Relaxed point defects in Ag2Ga2Se3S (C2)

Each is one defect in a periodic cell, named by the atoms that it adds and removes. Nearby atoms may have rearranged, and its site needn't be the most stable one. Unless it was free, the lattice is the bulk crystal's, which may come from another functional.

Zn in place of one Ag atom (Ag11Ga12S6Se18Zn, charge +1), relaxed in r2SCAN:
48
Lattice="-3.3673 9.017 -5.1589 3.3673 9.017 5.1589 5.555 0 -10.3725" pbc="T T T"
Se 3.331 13.399 -11.757
Se 3.185 7.512 -11.737
Zn 1.29 8.981 -11.093
Se 5.546 16.321 -10.381
Se 5.528 4.243 -10.321
Ag 3.669 5.978 -9.524
Ag 3.691 11.975 -9.497
Se 1.654 10.363 -9.012
Ga 6.058 2.889 -8.383
Ga 6.063 8.941 -8.429
Ga 5.984 14.977 -8.431
S 4.187 7.746 -7.808
S 4.15 13.766 -7.781
S 4.203 1.609 -7.625
Ga 2.324 8.907 -7.15
Ga 2.284 14.969 -7.197
Ga 2.272 2.885 -7.113
Se 0.547 7.391 -6.584
Se 6.682 10.393 -6.601
Se 0.562 13.384 -6.602
Ag 4.662 5.967 -6.093
Ag -1.493 8.976 -6.067
Ag 4.632 11.954 -6.097
Se 2.854 16.37 -5.251
Se 2.769 4.293 -5.22
Se 2.743 10.285 -5.215
Ag 0.897 5.974 -4.305
Ag 7.041 9.003 -4.337
Ag 0.898 11.996 -4.291
Se 4.993 7.416 -3.829
Se -1.114 10.383 -3.778
Se 5.049 13.355 -3.812
Ga 3.238 2.95 -3.285
Ga 3.208 8.941 -3.251
Ga 3.329 14.965 -3.256
S 1.393 1.762 -2.601
S 1.351 7.741 -2.567
S 1.424 13.817 -2.643
Ga -0.465 14.965 -1.963
Ga -0.486 2.935 -1.931
Ga -0.473 8.99 -1.921
Se 3.855 10.388 -1.416
Ag 1.869 5.919 -0.879
Ag 1.886 12.068 -0.887
Se 0.038 10.324 0.014
Ag 4.281 8.983 0.862
Se 2.262 7.386 1.366
Se 2.221 13.444 1.437

Zn in place of one Ag atom (Ag11Ga12S6Se18Zn, charge -1), loosely relaxed in r2SCAN:
48
Lattice="-3.3673 9.017 -5.1589 3.3673 9.017 5.1589 5.555 0 -10.3725" pbc="T T T"
Se 3.077 7.546 -11.703
Se 3.397 13.254 -11.646
Zn 1.084 9.035 -11.211
Se 5.54 16.349 -10.386
Se 5.469 4.263 -10.258
Ag 3.552 6.002 -9.456
Se 1.357 10.343 -9.201
Ag 3.718 11.69 -9.163
Ga 6.206 8.79 -8.482
Ga 6.032 2.868 -8.356
Ga 5.949 15.025 -8.411
S 4.083 1.644 -7.78
S 4.378 7.656 -7.784
S 4.124 13.809 -7.812
Ga 3.247 9.749 -7.367
Ga 2.183 2.914 -7.167
Ga 2.218 14.942 -7.207
Se 0.807 7.562 -6.816
Se 6.746 10.334 -6.657
Se 0.59 13.257 -6.655
Ag -1.344 8.822 -6.176
Ag 4.539 11.782 -6.231
Ag 4.7 5.816 -6.084
Se 2.563 4.417 -5.319
Se 2.794 16.29 -5.265
Se 2.564 10.217 -4.94
Ag 0.603 6.315 -4.575
Ag 6.891 8.908 -4.381
Ag 0.835 11.987 -4.083
Se 4.952 13.297 -3.918
Se 4.847 7.374 -3.805
Se -1.182 10.317 -3.801
Ga 3.144 3.013 -3.458
Ga 3.358 14.997 -3.172
Ga 3.085 8.903 -3.072
S 1.436 13.811 -2.559
S 1.403 1.839 -2.498
S 1.249 7.595 -2.449
Ga -0.492 2.969 -1.898
Ga -0.53 8.942 -1.905
Ga -0.481 14.897 -1.898
Se 3.895 10.341 -1.261
Ag 1.927 5.762 -0.831
Ag 1.909 12.044 -0.85
Se 0.084 10.255 0.018
Ag 4.424 8.983 1.066
Se 2.431 7.288 1.355
Se 2.218 13.517 1.481
